Relaxed crystal structures

NaLa16Cu15O16S16 (I-42m), relaxed in HSE06:
{"group": "I-42m", "cell": {"a": 11.294, "c": 17.219}, "sites": [["Na", "2a", 0, 0, 0], ["Cu", "2b", 0, 0, 0.5], ["Cu", "4c", 0, 0.5, 0], ["Cu", "8f", 0.2577, 0, 0], ["Cu", "8g", 0.2489, 0, 0.5], ["Cu", "8i", 0.2526, 0.2526, 0.9984], ["O", "4e", 0, 0, 0.2492], ["O", "4d", 0, 0.5, 0.25], ["O", "16j", 0.2497, -0.0001, 0.25], ["O", "8i", 0.2502, 0.2502, 0.2508], ["S", "8i", 0.1336, 0.1336, 0.0822], ["S", "8i", 0.3763, 0.3763, 0.0811], ["S", "16j", 0.3766, 0.8743, 0.0812], ["La", "8i", 0.126, 0.126, 0.8217], ["La", "8i", 0.3755, 0.3755, 0.8227], ["La", "16j", 0.3751, 0.8748, 0.8228]]}

La16Cu15HgO15S16F (I-4), relaxed in HSE06:
{"group": "I-4", "cell": {"a": 11.332, "c": 17.24}, "sites": [["Hg", "2a", 0, 0, 0], ["La", "8g", 0.1246, 0.1246, 0.321], ["La", "8g", 0.1227, 0.3733, 0.6779], ["La", "8g", 0.1246, 0.1248, 0.8247], ["La", "8g", 0.13, 0.6347, 0.3251], ["Cu", "2b", 0, 0, 0.5], ["Cu", "4f", 0, 0.5, -0.0004], ["Cu", "8g", -0.0001, 0.2482, 0.5001], ["Cu", "8g", 0.0015, 0.7433, 0.9998], ["Cu", "8g", 0.2444, 0.7577, 0.5034], ["F", "2c", 0, 0.5, 0.25], ["O", "2d", 0, 0.5, 0.75], ["O", "4e", 0, 0, 0.2465], ["O", "8g", 0.0013, 0.2533, 0.2485], ["O", "8g", 0.0012, 0.7512, 0.7512], ["O", "8g", 0.2473, 0.7529, 0.247], ["S", "8g", 0.121, 0.1208, 0.5822], ["S", "8g", 0.1219, 0.375, 0.4185], ["S", "8g", 0.124, 0.6265, 0.5806], ["S", "8g", 0.1479, 0.85, 0.911]]}
